Relaxed crystal structures

BaMnSbSe4 (P4/nbm), relaxed in r2SCAN:
{"group": "P4/nbm", "origin": 2, "cell": {"a": 8.089, "c": 6.727}, "sites": [["Ba", "2a", 0.25, 0.25, 0], ["Mn", "2c", 0.75, 0.25, 0], ["Sb", "2d", 0.75, 0.25, 0.5], ["Se", "8m", 0.0781, 0.9219, 0.2355]]}

BaMnSbSe4 (P-1), relaxed in r2SCAN:
{"group": "P-1", "cell": {"a": 8.067, "b": 8.062, "c": 7.492, "alpha": 93.97, "beta": 72.07, "gamma": 86.7}, "sites": [["Ba", "2i", 0.2366, 0.233, 0.0188], ["Mn", "2i", 0.7496, 0.2547, 1.0207], ["Sb", "2i", 0.7597, 0.1463, 0.4224], ["Se", "2i", 0.533, 0.0865, 0.2436], ["Se", "2i", 0.8606, 0.414, 0.257], ["Se", "2i", 0.0104, 0.9113, 0.2487], ["Se", "2i", 0.4054, 0.567, 0.1488]]}

BaMnSbSe4 (C2/m), relaxed in r2SCAN:
{"group": "C2/m", "cell": {"a": 11.605, "b": 11.559, "c": 6.706, "beta": 95.82}, "sites": [["Ba", "4g", 0, 0.2345, 0], ["Mn", "4i", 0.2484, 0, 0.0094], ["Sb", "4i", 0.2777, 0, 0.524], ["Se", "4i", 0.0981, 0, 0.2573], ["Se", "4i", 0.4592, 0, 0.1617], ["Se", "8j", 0.2348, 0.1683, 0.7619]]}

BaMnSbSe4 (Pnma), relaxed in r2SCAN:
{"group": "Pnma", "cell": {"a": 8.25, "b": 8, "c": 12.3}, "sites": [["Ba", "4c", 0.9506, 0.25, 0.6469], ["Mn", "4a", 0, 0, 0], ["Sb", "4c", 0.176, 0.25, 0.2789], ["Se", "4c", 0.2266, 0.25, 0.0736], ["Se", "4c", 0.8374, 0.25, 0.9331], ["Se", "8d", 0.8698, -0.0023, 0.1837]]}

BaMnSbSe4 (P21/c), relaxed in r2SCAN:
{"group": "P2_1/c", "cell": {"a": 22.142, "b": 4.375, "c": 8.255, "beta": 90.57}, "sites": [["Ba", "4e", 0.1153, 0.2252, 0.3731], ["Mn", "4e", 0.2546, 0.7457, 0.3844], ["Sb", "4e", 0.4207, 0.2491, 0.3817], ["Se", "4e", -0.001, 0.1793, 0.1147], ["Se", "4e", 0.1814, 0.7484, 0.1258], ["Se", "4e", 0.3044, 0.2463, 0.3264], ["Se", "4e", 0.4263, 0.7505, 0.0786]]}

BaMnSbSe4 (Pnnm), relaxed in r2SCAN:
{"group": "Pnnm", "cell": {"a": 11.303, "b": 6.96, "c": 11.658}, "sites": [["Ba", "4e", 0, 0, 0.265], ["Mn", "4g", 0.259, -0.0136, 0], ["Sb", "4g", 0.206, 0.4605, 0], ["Se", "4g", 0.0478, 0.8411, 0], ["Se", "4g", 0.3879, 0.6944, 0], ["Se", "8h", 0.2631, 0.2279, 0.1653]]}

BaMnSbSe4 (Pccm), relaxed in r2SCAN:
{"group": "Pccm", "cell": {"a": 11.199, "b": 6.896, "c": 11.844}, "sites": [["Ba", "2e", 0, 0, 0.25], ["Ba", "2h", 0.5, 0.5, 0.25], ["Mn", "4q", 0.2639, 0.9881, 0], ["Sb", "4q", 0.2102, 0.4669, 0], ["Se", "4q", 0.0506, 0.8369, 0], ["Se", "4q", 0.3956, 0.6948, 0], ["Se", "8r", 0.2628, 0.2305, 0.164]]}

BaMnSbSe4 (P21/c), relaxed in r2SCAN:
{"group": "P2_1/c", "cell": {"a": 6.785, "b": 11.566, "c": 12.522, "beta": 122.07}, "sites": [["Ba", "4e", 0.4136, 0.2098, 0.2108], ["Mn", "4e", 0.2165, -0.0193, -0.0421], ["Sb", "4e", 0.2109, 0.5598, -0.1424], ["Se", "4e", -0.1044, 0.1203, 0.9063], ["Se", "4e", 0.4494, 0.1479, -0.0392], ["Se", "4e", 0.3748, 0.4829, 0.1003], ["Se", "4e", -0.0079, 0.3743, 0.7538]]}

BaFeSbSe4 (P21/c), relaxed in r2SCAN:
{"group": "P2_1/c", "cell": {"a": 7.809, "b": 10.72, "c": 11.915, "beta": 125.48}, "sites": [["Ba", "4e", 0.2462, 0.2782, 0.1892], ["Fe", "4e", 0.2944, -0.0555, -0.0435], ["Sb", "4e", 0.2665, 0.596, -0.1524], ["Se", "4e", -0.2034, 0.1624, 0.9138], ["Se", "4e", 0.4027, 0.1561, 0.0075], ["Se", "4e", 0.4384, 0.5386, 0.1236], ["Se", "4e", -0.0169, 0.4242, 0.7853]]}

BaMnSbSe4 (C2), relaxed in r2SCAN:
{"group": "C2", "cell": {"a": 11.637, "b": 11.228, "c": 6.69, "beta": 93.24}, "sites": [["Ba", "2a", 0, 0.235, 0], ["Ba", "2b", 0, 0.7447, 0.5], ["Mn", "4c", 0.2474, -0.0038, 0.0071], ["Sb", "4c", 0.2729, 0.9948, 0.5134], ["Se", "4c", 0.0946, -0.0123, 0.2629], ["Se", "4c", 0.4533, 0.0087, 0.1604], ["Se", "4c", 0.2365, 0.1679, 0.7554], ["Se", "4c", 0.2386, 0.8227, 0.7608]]}

BaMnSbSe4 (P21/c), relaxed in r2SCAN:
{"group": "P2_1/c", "cell": {"a": 7.879, "b": 11.627, "c": 11.586, "beta": 124.94}, "sites": [["Ba", "4e", 0.2842, 0.2443, 0.1733], ["Mn", "4e", 0.2916, 0.9385, 0.9674], ["Sb", "4e", 0.259, 0.5852, 0.8434], ["Se", "4e", 0.8004, 0.1815, 0.9064], ["Se", "4e", 0.3704, 0.1385, -0.0464], ["Se", "4e", 0.4257, 0.515, 0.1252], ["Se", "4e", 1.0209, 0.4067, 0.7672]]}

BaMnSbSe4 (Pnnm), relaxed in r2SCAN:
{"group": "Pnnm", "cell": {"a": 10.962, "b": 7.141, "c": 11.629}, "sites": [["Ba", "4e", 0, 0, 0.2803], ["Mn", "4g", 0.3819, 0.088, 0], ["Sb", "4g", 0.149, 0.3796, 0], ["Se", "4g", 0.0491, 0.848, 0], ["Se", "4g", 0.4147, 0.7479, 0], ["Se", "8h", 0.2551, 0.2218, 0.1686]]}

BaMnSbSe4 (P21/c), relaxed in r2SCAN:
{"group": "P2_1/c", "cell": {"a": 8.958, "b": 19.287, "c": 12.297, "beta": 132.98}, "sites": [["Ba", "4e", 0.0135, 0.1938, 0.1009], ["Ba", "4e", 0.4871, 0.6978, 0.3874], ["Mn", "4e", 0.2706, 0.0309, 0.8482], ["Mn", "4e", 0.3479, 0.5101, 0.6672], ["Sb", "4e", 0.1404, 0.1007, 0.499], ["Sb", "4e", 0.3649, 0.5982, 0.9835], ["Se", "4e", 0.0323, 0.2243, 0.3757], ["Se", "4e", 0.127, 0.1365, 0.694], ["Se", "4e", 0.1532, 0.0772, 0.9688], ["Se", "4e", 0.2675, 0.0476, 0.3026], ["Se", "4e", 0.283, 0.5389, 0.1851], ["Se", "4e", 0.3414, 0.5743, 0.4888], ["Se", "4e", 0.4332, 0.6269, 0.8044], ["Se", "4e", 0.4539, 0.721, 0.1034]]}
